Relaxed structures: Fm-3m CeO2(111) on R-3m CdCl2(0001)

1 cell of CeO2(111) on 1 of CdCl2(0001), with [1-10] along [1-210]; the film is strained by +0.2% and +0.2% in the plane and +0.0% along its normal. The learned potential PET-MAD placed the film on the substrate, for up to three pairs of terminations. DFT then relaxed up to 6 Å on each side of the interface, with the rest of the substrate held and the rest of the film rigid, and the same atoms of each slab alone.

The interface (4 Cd, 6 Ce, 8 Cl and 12 O atoms), relaxed in r2SCAN+rVV10:
30
Lattice="3.8401 0 0 -1.9201 3.3256 0 0 0 53.76" pbc="T T F"
Cl 1.917 1.107 6.95
Cd 1.918 3.325 8.393
Cl -0.002 2.217 9.829
Cl 0 0 12.791
Cd 0 2.217 14.23
Cl 1.92 1.109 15.67
Cl 0 2.217 18.583
Cd 1.92 1.109 20.022
Cl 0 0 21.462
Cl 1.93 1.12 24.392
Cd 0.01 0.012 25.826
Cl 0.011 2.229 27.234
O 0.015 0.016 29.747
Ce 0.016 2.234 30.505
O 1.935 1.125 31.291
O 0.016 2.234 32.814
Ce 1.935 1.126 33.608
O 0.016 0.017 34.389
O 1.936 1.126 35.952
Ce 0.016 0.017 36.735
O 0.016 2.234 37.518
O 0.016 0.017 39.083
Ce 0.016 2.234 39.866
O 1.936 1.126 40.649
O 0.016 2.234 42.208
Ce 1.934 1.128 42.981
O 0.017 0.018 43.775
O 1.937 1.127 45.292
Ce 0.017 0.017 46.09
O 0.019 2.236 46.84

The strained slab of Fm-3m CeO2(111) alone (6 Ce and 12 O atoms), relaxed in r2SCAN+rVV10:
18
Lattice="3.8401 0 0 -1.9201 3.3256 0 0 0 30.24" pbc="T T F"
O 0.017 0.019 6.568
Ce 0.017 2.236 7.326
O 1.937 1.127 8.112
O 0.017 2.236 9.63
Ce 1.937 1.128 10.428
O 0.017 0.02 11.209
O 1.937 1.129 12.772
Ce 0.017 0.021 13.555
O 0.017 2.238 14.338
O 0.017 0.021 15.903
Ce 0.017 2.238 16.686
O 1.937 1.129 17.469
O 0.017 2.237 19.029
Ce 1.935 1.131 19.801
O 0.018 0.021 20.595
O 1.939 1.13 22.112
Ce 0.019 0.02 22.91
O 0.021 2.239 23.661
